Relaxed structures from a DFT study of S substituting for Ti at the coincidence interface of C54 TiSi2(001) with Ti-terminated TiN(111)

They can include metastable forms and reference structures, such as a clean host or a free molecule. Learned potentials proposed many of the starting structures, and made any amorphous part.

A periodic cell (N57SSi84Ti117), relaxed in r2SCAN with the first 59 atoms held:
259
Lattice="11.873 4.1324 0 2.3153 12.3972 0 -0.4881 -0.3071 22.7451" pbc="T T T"
N 1.489 0.721 18.71
N 5.993 2.881 18.668
N 3.136 3.07 18.7
N 7.623 5.269 18.695
N 4.684 5.479 18.718
N 9.222 7.666 18.739
N 3.45 8.088 18.72
N 10.833 10.036 18.676
N 7.937 10.29 18.726
N 2.166 10.709 18.737
N 12.441 12.46 18.709
N 9.554 12.662 18.678
N 6.671 12.865 18.701
N 11.152 15.067 18.676
N 10.489 5.062 18.759
N 1.853 5.725 18.753
N 12.097 7.457 18.769
N 6.315 7.886 18.763
N 5.061 10.464 18.775
Ti 6.109 4.567 19.762
Ti 10.93 11.698 19.77
Ti 0.026 -0.016 19.913
Ti 4.564 2.109 19.883
Ti 1.655 2.391 19.912
Ti 8.968 4.285 19.94
Ti 7.717 6.919 19.888
Ti 4.81 7.104 19.927
Ti 12.232 9.164 19.925
Ti 9.324 9.356 19.869
Ti 3.497 9.743 19.923
Ti 8.077 11.992 19.931
Ti 5.141 12.143 19.874
Ti 12.467 14.15 19.894
Ti 9.672 14.332 19.906
Ti 3.227 4.673 19.955
Ti 10.572 6.721 20.025
Ti 1.941 7.447 19.95
Ti 6.492 9.552 20.028
Si 1.203 1.204 22.134
Si 3.486 2.709 22.093
Si 8.522 5.519 22.101
Si 6.182 6.657 22.086
Si 1.659 9.376 22.079
Si 10.833 9.557 22.088
Si 8.543 10.79 22.101
Si 3.856 11.013 22.117
Si 8.488 13.602 22.071
Si 10.798 15.091 22.109
Si 3.765 5.577 22.229
Si 1.316 6.602 22.236
Ti 6.071 3.892 22.257
Ti 1.279 3.96 22.319
Ti 10.782 3.991 22.339
Ti 3.899 8.213 22.34
Ti 8.494 8.15 22.325
Ti 6.212 12.269 22.303
Ti 10.915 12.4 22.256
Si 10.831 6.714 22.496
Si 6.184 9.599 22.482
Ti 5.423 2.265 1.522
Ti 12.557 14.655 1.526
Si 3.084 3.677 1.618
Si 7.866 3.662 1.589
Si 5.373 5.012 1.607
Ti 7.808 6.388 1.618
Si 3.036 9.112 1.643
Ti 10.186 10.524 1.595
Si 3.069 11.887 1.62
Si 7.851 11.871 1.644
Si 12.615 11.92 1.589
Si 5.352 13.27 1.584
Si 10.114 13.268 1.575
Ti 0.713 2.23 1.709
Si 10.132 5.028 1.689
Ti 3.053 6.392 1.681
Si 5.485 7.774 1.71
Si 10.175 7.777 1.72
Si 7.805 9.121 1.714
Si 12.503 9.132 1.671
Ti 5.398 10.54 1.699
Ti 3.075 2.257 3.73
Si 5.491 3.644 3.739
Si 10.225 11.941 3.725
Si 7.742 13.285 3.714
Si 12.493 13.288 3.728
Ti 10.149 14.662 3.748
Si 0.664 0.827 3.793
Si 10.248 3.633 3.769
Si 0.72 3.662 3.773
Si 3.047 4.989 3.776
Si 7.77 4.977 3.777
Ti 5.442 6.369 3.809
Ti 10.185 6.379 3.828
Si 3.095 7.779 3.794
Si 7.846 7.766 3.812
Si 5.409 9.129 3.811
Si 10.162 9.153 3.779
Ti 3.043 10.524 3.802
Ti 7.815 10.53 3.799
Ti 12.557 10.549 3.754
Si 5.464 11.944 3.778
Si 4.319 1.61 5.845
Si 1.897 5.706 5.847
Ti 8.992 12.615 5.837
Si 1.852 2.897 5.856
Si 6.609 2.967 5.906
Ti 4.257 4.341 5.928
Ti 9.038 4.354 5.931
Si 6.705 5.715 5.944
Si 11.461 5.683 5.928
Si 4.218 7.09 5.935
Ti 6.62 8.444 5.937
Ti 1.859 8.495 5.883
Ti 11.391 8.466 5.889
Si 4.258 9.847 5.936
Si 9.044 9.813 5.889
Si 6.582 11.203 5.887
Si 11.341 11.239 5.871
Ti 4.233 12.588 5.893
Si 11.404 14.012 5.889
Si 8.962 7.064 5.969
Si 13.694 15.361 5.971
Si 1.863 7.071 7.901
Si 9.064 11.19 7.915
Si 1.942 1.644 7.974
Si 4.224 2.913 8.046
Ti 1.884 4.261 7.958
Si 11.443 7.044 8.001
Si 6.682 9.866 8.023
Si 11.474 9.887 7.977
Si 4.279 11.218 8.032
Ti 6.564 12.631 7.973
Si 9.039 13.962 7.972
Si 11.278 15.357 8.035
Ti 6.585 4.345 8.146
Si 4.198 5.759 8.109
Si 9.16 5.772 8.117
Si 6.518 7.069 8.089
Ti 4.249 8.489 8.091
Ti 9.05 8.485 8.117
Si 1.824 9.845 8.055
Ti 11.401 12.606 8.091
Ti 11.457 4.363 8.229
Si 7.978 11.988 9.837
Si 11.979 8.433 9.97
Ti 5.592 2.271 10.071
Ti 2.3 5.946 10.061
Ti 7.669 6.169 10.149
Ti 10.289 10.518 10.11
Ti 5.55 10.637 10.138
Si 3.014 10.689 10.087
Ti 12.369 14.739 10.148
Si 3.064 3.378 10.259
Si 7.776 3.567 10.342
Si 9.966 4.904 10.311
Si 5.869 8.046 10.288
Si 4.919 5.087 10.362
Si 10.133 13.127 10.358
Si 9.568 7.917 10.534
Si 3.451 8.25 10.525
Si 7.882 9.617 10.458
Si 12.461 12.161 10.476
Si 5.901 13.161 10.453
S 0.317 1.386 10.613
Ti 1.593 2.37 12.45
Ti 10.593 6.66 12.449
Ti 8.068 11.948 12.354
Ti -0.055 -0.066 12.491
Ti 4.421 2.159 12.513
Ti 8.978 4.304 12.536
Ti 6.176 4.527 12.518
Ti 3.247 4.764 12.498
Ti 4.85 7.099 12.464
Ti 1.982 7.377 12.546
Ti 12.186 9.149 12.477
Ti 9.681 14.387 12.509
Ti 7.748 6.994 12.632
Ti 9.333 9.354 12.646
Ti 6.442 9.525 12.59
Ti 3.581 9.779 12.557
Ti 10.939 11.754 12.589
Ti 5.163 12.123 12.611
Ti 12.569 14.066 12.649
N 1.711 4.036 13.645
N 2.957 1.429 13.719
N 0.109 1.621 13.7
N 4.607 3.829 13.688
N 9.115 6 13.733
N 6.231 6.211 13.707
N 3.345 6.423 13.712
N 10.73 8.365 13.7
N 4.946 8.792 13.73
N 2.1 9.022 13.738
N 12.333 10.782 13.711
N 9.427 11.03 13.731
N 6.573 11.219 13.712
N 3.657 11.442 13.733
N 8.162 13.607 13.677
N 7.497 3.604 13.757
N 7.832 8.627 13.784
N 11.041 13.402 13.751
N 12.677 15.775 13.752
Ti 1.482 0.699 14.943
Ti 5.972 2.889 14.911
Ti 3.087 3.097 14.923
Ti 10.48 5.056 14.942
Ti 7.602 5.273 14.945
Ti 4.728 5.486 14.922
Ti 1.829 5.688 14.917
Ti 12.099 7.453 14.914
Ti 10.849 10.049 14.943
Ti 9.548 12.673 14.925
Ti 6.675 12.878 14.925
Ti 9.235 7.678 14.981
Ti 6.331 7.878 14.979
Ti 3.452 8.09 14.96
Ti 7.932 10.284 14.962
Ti 5.049 10.479 14.958
Ti 2.203 10.7 14.965
Ti 12.452 12.438 14.966
Ti 11.17 15.056 14.963
N -0.013 -0.015 16.231
N 4.476 2.153 16.192
N 1.601 2.375 16.211
N 8.993 4.34 16.22
N 6.097 4.55 16.199
N 3.215 4.763 16.202
N 10.612 6.717 16.226
N 7.726 6.941 16.232
N 4.831 7.15 16.229
N 1.957 7.363 16.223
N 12.217 9.105 16.212
N 9.33 9.327 16.23
N 6.444 9.542 16.244
N 3.568 9.755 16.244
N 10.937 11.723 16.208
N 8.048 11.948 16.214
N 5.18 12.154 16.218
N 12.563 14.118 16.229
N 9.667 14.334 16.203
Ti 2.98 1.428 17.486
Ti 0.113 1.658 17.519
Ti 7.49 3.609 17.462
Ti 4.591 3.824 17.467
Ti 1.722 4.043 17.508
Ti 9.104 5.996 17.515
Ti 6.207 6.217 17.485
Ti 3.339 6.42 17.505
Ti 10.727 8.381 17.51
Ti 7.819 8.6 17.532
Ti 4.952 8.828 17.535
Ti 2.058 9.041 17.504
Ti 12.334 10.775 17.477
Ti 9.438 10.985 17.466
Ti 6.559 11.207 17.514
Ti 3.681 11.435 17.5
Ti 11.059 13.394 17.477
Ti 8.182 13.607 17.473
Ti 12.685 15.79 17.515

A periodic cell (N57SSi84Ti117), relaxed in r2SCAN with the first 59 atoms held:
259
Lattice="11.873 4.1324 0 2.3153 12.3972 0 -0.4881 -0.3071 22.7451" pbc="T T T"
N 1.489 0.721 18.71
N 5.993 2.881 18.668
N 3.136 3.07 18.7
N 7.623 5.269 18.695
N 4.684 5.479 18.718
N 9.222 7.666 18.739
N 3.45 8.088 18.72
N 10.833 10.036 18.676
N 7.937 10.29 18.726
N 2.166 10.709 18.737
N 12.441 12.46 18.709
N 9.554 12.662 18.678
N 6.671 12.865 18.701
N 11.152 15.067 18.676
N 10.489 5.062 18.759
N 1.853 5.725 18.753
N 12.097 7.457 18.769
N 6.315 7.886 18.763
N 5.061 10.464 18.775
Ti 6.109 4.567 19.762
Ti 10.93 11.698 19.77
Ti 0.026 -0.016 19.913
Ti 4.564 2.109 19.883
Ti 1.655 2.391 19.912
Ti 8.968 4.285 19.94
Ti 7.717 6.919 19.888
Ti 4.81 7.104 19.927
Ti 12.232 9.164 19.925
Ti 9.324 9.356 19.869
Ti 3.497 9.743 19.923
Ti 8.077 11.992 19.931
Ti 5.141 12.143 19.874
Ti 12.467 14.15 19.894
Ti 9.672 14.332 19.906
Ti 3.227 4.673 19.955
Ti 10.572 6.721 20.025
Ti 1.941 7.447 19.95
Ti 6.492 9.552 20.028
Si 1.203 1.204 22.134
Si 3.486 2.709 22.093
Si 8.522 5.519 22.101
Si 6.182 6.657 22.086
Si 1.659 9.376 22.079
Si 10.833 9.557 22.088
Si 8.543 10.79 22.101
Si 3.856 11.013 22.117
Si 8.488 13.602 22.071
Si 10.798 15.091 22.109
Si 3.765 5.577 22.229
Si 1.316 6.602 22.236
Ti 6.071 3.892 22.257
Ti 1.279 3.96 22.319
Ti 10.782 3.991 22.339
Ti 3.899 8.213 22.34
Ti 8.494 8.15 22.325
Ti 6.212 12.269 22.303
Ti 10.915 12.4 22.256
Si 10.831 6.714 22.496
Si 6.184 9.599 22.482
Ti 5.436 2.275 1.522
Ti 12.571 14.667 1.529
Si 3.097 3.685 1.628
Si 7.875 3.673 1.59
Si 5.379 5.014 1.607
Ti 7.817 6.397 1.619
Si 3.049 9.119 1.636
Ti 10.196 10.533 1.601
Si 3.078 11.912 1.616
Si 7.859 11.888 1.646
Si 12.622 11.927 1.594
Si 5.365 13.29 1.599
Si 10.125 13.28 1.58
Ti 0.723 2.248 1.719
Si 10.144 5.046 1.689
Ti 3.064 6.398 1.681
Si 5.495 7.782 1.696
Si 10.188 7.792 1.722
Si 7.819 9.135 1.714
Si 12.515 9.138 1.687
Ti 5.406 10.559 1.697
Si 5.514 3.654 3.741
Si 10.246 11.955 3.73
Si 7.756 13.301 3.724
Si 12.517 13.3 3.735
Si 0.688 0.849 3.809
Ti 3.088 2.279 3.764
Si 0.748 3.672 3.809
Si 10.268 3.652 3.766
Si 3.058 5.006 3.798
Si 7.798 4.991 3.785
Ti 5.471 6.377 3.791
Ti 10.212 6.395 3.832
Si 3.116 7.793 3.782
Si 7.873 7.776 3.807
Si 5.433 9.143 3.793
Si 10.188 9.165 3.789
Ti 3.061 10.541 3.771
Ti 7.837 10.546 3.796
Ti 12.587 10.561 3.769
Si 5.473 11.962 3.785
Ti 10.173 14.674 3.753
Si 4.359 1.655 5.867
Si 1.889 2.948 5.94
Si 6.643 2.98 5.917
Ti 9.053 4.349 5.935
Ti 4.292 4.364 5.931
Si 1.939 5.747 5.91
Si 11.477 5.708 5.934
Si 4.24 7.086 5.892
Ti 1.899 8.51 5.879
Ti 6.64 8.457 5.915
Ti 11.411 8.488 5.915
Si 9.069 9.845 5.894
Si 4.291 9.89 5.876
Si 6.619 11.232 5.883
Si 11.375 11.271 5.876
Ti 4.269 12.626 5.926
Ti 9.021 12.633 5.851
Si 11.442 14.029 5.902
Si 13.716 15.375 5.937
Si 6.706 5.72 5.95
Si 8.975 7.071 5.957
Si 9.075 11.219 7.932
Si 1.987 7.116 7.998
Si 11.36 7.052 7.99
Ti 4.341 8.521 7.967
Si 6.726 9.889 7.988
Si 11.532 9.979 7.983
Si 4.27 11.21 8.041
Ti 6.643 12.643 7.954
Si 9.097 13.984 7.999
Si 1.992 1.594 8.083
Si 4.269 3.019 8.091
Ti 1.899 4.355 8.11
Si 9.088 5.742 8.104
Si 4.215 5.804 8.093
Si 6.59 7.089 8.081
Ti 9.058 8.49 8.097
Si 1.976 9.864 8.059
Ti 11.449 12.621 8.086
Si 11.343 15.349 8.094
Ti 11.463 4.347 8.153
Ti 6.637 4.354 8.165
Si 12.009 8.749 9.939
Si 7.902 11.88 9.882
Ti 0.608 2.176 10.135
Ti 5.595 2.255 10.091
Si 3.142 8.988 10.124
Ti 10.196 10.512 10.123
Ti 5.564 10.581 10.1
Ti 7.751 6.228 10.164
Si 5.612 7.992 10.216
Ti 12.72 14.871 10.158
Si 7.899 3.546 10.318
Si 5.18 5.481 10.283
Si 3.361 11.786 10.34
Si 10.033 13.126 10.345
Si 5.769 13.156 10.343
Si 3.029 3.148 10.389
Si 10.155 5.104 10.37
Si 9.823 7.81 10.441
Si 7.839 9.257 10.366
Si 12.305 12.309 10.457
S 2.062 5.701 10.747
Ti 12.19 9.118 12.442
Ti 8.061 11.939 12.388
Ti -0.09 0.01 12.545
Ti 4.433 2.141 12.529
Ti 8.984 4.323 12.528
Ti 6.165 4.519 12.469
Ti 3.255 4.759 12.524
Ti 10.585 6.672 12.527
Ti 4.887 7.111 12.485
Ti 1.962 7.371 12.472
Ti 6.425 9.496 12.535
Ti 3.548 9.828 12.455
Ti 5.123 12.114 12.55
Ti 9.67 14.377 12.512
Ti 1.625 2.357 12.604
Ti 9.331 9.316 12.601
Ti 10.916 11.733 12.583
Ti 12.533 14.069 12.643
Ti 7.742 6.973 12.653
N 2.976 1.397 13.737
N 7.49 3.608 13.739
N 4.623 3.81 13.685
N 1.72 4.051 13.685
N 6.218 6.198 13.714
N 3.344 6.436 13.682
N 10.717 8.368 13.726
N 4.925 8.803 13.686
N 2.086 9.037 13.692
N 12.342 10.777 13.689
N 9.418 11.001 13.718
N 6.555 11.199 13.685
N 3.639 11.44 13.737
N 11.026 13.391 13.74
N 8.164 13.597 13.685
N 0.106 1.649 13.756
N 9.104 5.996 13.759
N 7.826 8.624 13.77
N 12.661 15.771 13.757
Ti 5.972 2.88 14.912
Ti 3.103 3.084 14.95
Ti 7.592 5.269 14.948
Ti 4.722 5.482 14.919
Ti 1.837 5.697 14.921
Ti 12.098 7.455 14.944
Ti 3.438 8.095 14.917
Ti 10.844 10.05 14.925
Ti 7.929 10.275 14.942
Ti 5.048 10.468 14.927
Ti 12.444 12.445 14.95
Ti 9.55 12.661 14.925
Ti 6.667 12.868 14.918
Ti 1.481 0.693 14.96
Ti 10.472 5.053 14.966
Ti 9.215 7.675 14.988
Ti 6.323 7.88 14.968
Ti 2.188 10.702 14.956
Ti 11.165 15.053 14.96
N -0.016 -0.02 16.239
N 4.483 2.141 16.2
N 1.602 2.373 16.228
N 8.984 4.336 16.226
N 6.091 4.546 16.198
N 3.213 4.765 16.207
N 10.606 6.718 16.237
N 7.717 6.94 16.236
N 4.822 7.154 16.215
N 1.956 7.369 16.21
N 12.216 9.114 16.216
N 9.328 9.329 16.225
N 6.438 9.541 16.233
N 3.567 9.755 16.223
N 10.938 11.717 16.204
N 8.047 11.936 16.21
N 5.181 12.143 16.217
N 12.559 14.115 16.223
N 9.666 14.326 16.204
Ti 2.982 1.427 17.49
Ti 0.112 1.657 17.529
Ti 7.487 3.606 17.464
Ti 4.59 3.824 17.465
Ti 1.724 4.047 17.515
Ti 9.101 5.996 17.521
Ti 6.204 6.217 17.481
Ti 3.339 6.424 17.501
Ti 10.725 8.385 17.511
Ti 7.814 8.6 17.529
Ti 4.948 8.827 17.529
Ti 2.057 9.039 17.494
Ti 12.335 10.778 17.474
Ti 9.437 10.982 17.465
Ti 6.558 11.203 17.512
Ti 3.68 11.431 17.498
Ti 11.059 13.392 17.474
Ti 8.181 13.603 17.471
Ti 12.682 15.785 17.516

A periodic cell (N57SSi84Ti117), relaxed in r2SCAN with the first 59 atoms held:
259
Lattice="11.873 4.1324 0 2.3153 12.3972 0 -0.4881 -0.3071 22.7451" pbc="T T T"
N 1.489 0.721 18.71
N 5.993 2.881 18.668
N 3.136 3.07 18.7
N 7.623 5.269 18.695
N 4.684 5.479 18.718
N 9.222 7.666 18.739
N 3.45 8.088 18.72
N 10.833 10.036 18.676
N 7.937 10.29 18.726
N 2.166 10.709 18.737
N 12.441 12.46 18.709
N 9.554 12.662 18.678
N 6.671 12.865 18.701
N 11.152 15.067 18.676
N 10.489 5.062 18.759
N 1.853 5.725 18.753
N 12.097 7.457 18.769
N 6.315 7.886 18.763
N 5.061 10.464 18.775
Ti 6.109 4.567 19.762
Ti 10.93 11.698 19.77
Ti 0.026 -0.016 19.913
Ti 4.564 2.109 19.883
Ti 1.655 2.391 19.912
Ti 8.968 4.285 19.94
Ti 7.717 6.919 19.888
Ti 4.81 7.104 19.927
Ti 12.232 9.164 19.925
Ti 9.324 9.356 19.869
Ti 3.497 9.743 19.923
Ti 8.077 11.992 19.931
Ti 5.141 12.143 19.874
Ti 12.467 14.15 19.894
Ti 9.672 14.332 19.906
Ti 3.227 4.673 19.955
Ti 10.572 6.721 20.025
Ti 1.941 7.447 19.95
Ti 6.492 9.552 20.028
Si 1.203 1.204 22.134
Si 3.486 2.709 22.093
Si 8.522 5.519 22.101
Si 6.182 6.657 22.086
Si 1.659 9.376 22.079
Si 10.833 9.557 22.088
Si 8.543 10.79 22.101
Si 3.856 11.013 22.117
Si 8.488 13.602 22.071
Si 10.798 15.091 22.109
Si 3.765 5.577 22.229
Si 1.316 6.602 22.236
Ti 6.071 3.892 22.257
Ti 1.279 3.96 22.319
Ti 10.782 3.991 22.339
Ti 3.899 8.213 22.34
Ti 8.494 8.15 22.325
Ti 6.212 12.269 22.303
Ti 10.915 12.4 22.256
Si 10.831 6.714 22.496
Si 6.184 9.599 22.482
Ti 5.433 2.273 1.522
Ti 12.568 14.668 1.527
Si 3.093 3.684 1.632
Si 7.87 3.674 1.585
Si 5.376 5.016 1.603
Ti 7.814 6.401 1.616
Si 3.046 9.126 1.635
Ti 10.193 10.536 1.599
Si 3.078 11.918 1.623
Si 7.856 11.89 1.647
Si 12.618 11.929 1.591
Si 5.359 13.29 1.603
Si 10.123 13.279 1.575
Ti 0.72 2.249 1.722
Si 10.144 5.051 1.685
Ti 3.059 6.4 1.683
Si 5.492 7.786 1.699
Si 10.185 7.797 1.724
Si 7.818 9.137 1.713
Si 12.512 9.136 1.685
Ti 5.405 10.562 1.701
Si 5.502 3.649 3.736
Si 10.235 11.959 3.732
Si 7.748 13.297 3.729
Si 12.517 13.302 3.728
Ti 10.163 14.676 3.738
Si 0.676 0.859 3.828
Ti 3.078 2.281 3.774
Si 0.738 3.68 3.81
Si 10.261 3.655 3.752
Si 3.045 5.011 3.797
Si 7.789 4.997 3.773
Ti 5.452 6.376 3.788
Ti 10.208 6.397 3.831
Si 3.108 7.805 3.783
Si 7.858 7.778 3.805
Si 5.42 9.141 3.799
Si 10.168 9.177 3.791
Ti 3.063 10.545 3.777
Ti 7.819 10.551 3.793
Ti 12.582 10.564 3.758
Si 5.468 11.966 3.8
Si 4.354 1.639 5.868
Si 1.86 2.952 5.944
Si 6.635 2.974 5.907
Ti 4.279 4.357 5.915
Ti 9.048 4.354 5.913
Si 1.913 5.748 5.922
Si 6.693 5.716 5.93
Si 4.22 7.088 5.885
Si 8.978 7.068 5.939
Ti 1.868 8.502 5.89
Ti 6.644 8.467 5.924
Ti 11.376 8.496 5.91
Si 4.295 9.892 5.897
Si 9.037 9.88 5.907
Si 6.61 11.224 5.908
Si 11.343 11.237 5.857
Ti 4.261 12.634 5.946
Ti 9.006 12.622 5.868
Si 11.411 14.033 5.87
Si 13.718 15.408 5.917
Si 11.46 5.748 5.971
Si 1.761 7.092 8.031
Ti 8.983 8.45 8.047
Ti 4.297 8.496 7.98
Si 1.945 9.909 7.991
Si 6.762 9.888 8.021
Si 11.369 9.992 7.993
Si 9.164 11.193 8.037
Ti 6.652 12.654 7.985
Ti 11.45 12.675 8.013
Si 9.109 13.96 8.005
Si 1.976 1.596 8.136
Si 4.261 2.995 8.06
Ti 6.655 4.342 8.132
Ti 1.849 4.355 8.089
Si 9.064 5.744 8.091
Si 4.253 5.768 8.052
Si 6.589 7.09 8.062
Si 11.303 7.168 8.067
Si 4.287 11.227 8.065
Si 11.361 15.349 8.059
Ti 11.459 4.367 8.151
Si 7.97 11.968 9.946
Si 3.151 9.278 10.031
Ti 5.628 2.322 10.079
Ti 0.568 2.354 10.137
Ti 7.613 6.075 10.141
Ti 3.076 6.615 10.097
Ti 5.602 10.614 10.104
Ti 12.779 14.939 10.135
Si 5.443 7.983 10.239
Si 3.169 3.282 10.319
Si 7.987 3.454 10.31
Si 9.824 7.617 10.313
Si 7.748 8.913 10.305
Si 10.245 13.197 10.262
Si 5.112 5.131 10.355
Si 10.152 5.107 10.358
Si 3.41 11.914 10.352
Si 12.693 12.368 10.365
Si 5.811 13.211 10.357
Si 1.338 4.795 10.455
S 10.899 10.086 10.849
Ti -0.082 0.019 12.544
Ti 4.438 2.153 12.516
Ti 8.996 4.31 12.532
Ti 6.19 4.508 12.549
Ti 3.252 4.778 12.5
Ti 10.589 6.655 12.514
Ti 4.845 7.057 12.498
Ti 1.966 7.372 12.543
Ti 9.365 9.31 12.525
Ti 6.436 9.493 12.502
Ti 3.574 9.827 12.452
Ti 10.947 11.71 12.527
Ti 8.004 11.975 12.45
Ti 5.122 12.137 12.543
Ti 9.684 14.344 12.488
Ti 1.637 2.403 12.559
Ti 7.753 6.985 12.58
Ti 12.162 9.087 12.637
Ti 12.539 14.064 12.615
N 2.973 1.413 13.732
N 0.118 1.655 13.747
N 7.507 3.584 13.745
N 4.615 3.816 13.696
N 1.743 4.04 13.736
N 9.103 5.998 13.738
N 6.235 6.201 13.709
N 3.336 6.422 13.732
N 10.685 8.358 13.746
N 7.827 8.611 13.745
N 4.936 8.792 13.677
N 2.093 9.036 13.691
N 12.334 10.781 13.722
N 9.418 11.004 13.67
N 6.55 11.191 13.679
N 3.644 11.436 13.733
N 11.043 13.388 13.729
N 8.169 13.607 13.687
N 12.67 15.763 13.749
Ti 5.981 2.865 14.916
Ti 7.599 5.27 14.944
Ti 4.727 5.481 14.933
Ti 3.448 8.097 14.926
Ti 10.821 10.066 14.949
Ti 7.938 10.27 14.919
Ti 5.062 10.473 14.921
Ti 2.184 10.69 14.948
Ti 9.557 12.653 14.906
Ti 6.671 12.865 14.917
Ti 1.482 0.692 14.951
Ti 3.107 3.093 14.952
Ti 10.475 5.047 14.96
Ti 1.838 5.698 14.954
Ti 12.09 7.439 14.966
Ti 9.218 7.67 14.969
Ti 6.319 7.87 14.951
Ti 12.448 12.435 14.953
Ti 11.171 15.058 14.957
N -0.013 -0.021 16.233
N 4.484 2.14 16.202
N 1.604 2.37 16.228
N 8.989 4.331 16.224
N 6.098 4.542 16.202
N 3.217 4.762 16.216
N 10.6 6.714 16.24
N 7.716 6.938 16.228
N 4.83 7.156 16.218
N 1.958 7.375 16.222
N 12.211 9.112 16.228
N 9.32 9.324 16.222
N 6.443 9.54 16.219
N 3.571 9.758 16.223
N 10.935 11.72 16.21
N 8.05 11.932 16.199
N 5.18 12.143 16.215
N 12.565 14.116 16.223
N 9.669 14.32 16.198
Ti 2.983 1.423 17.489
Ti 0.112 1.656 17.53
Ti 7.491 3.606 17.464
Ti 4.593 3.823 17.471
Ti 1.724 4.044 17.523
Ti 9.102 5.994 17.517
Ti 6.206 6.218 17.483
Ti 3.342 6.424 17.502
Ti 10.721 8.384 17.515
Ti 7.814 8.601 17.52
Ti 4.951 8.827 17.527
Ti 2.058 9.04 17.5
Ti 12.333 10.779 17.483
Ti 9.434 10.982 17.465
Ti 6.558 11.201 17.508
Ti 3.682 11.431 17.496
Ti 11.058 13.391 17.467
Ti 8.183 13.601 17.47
Ti 12.685 15.786 17.515
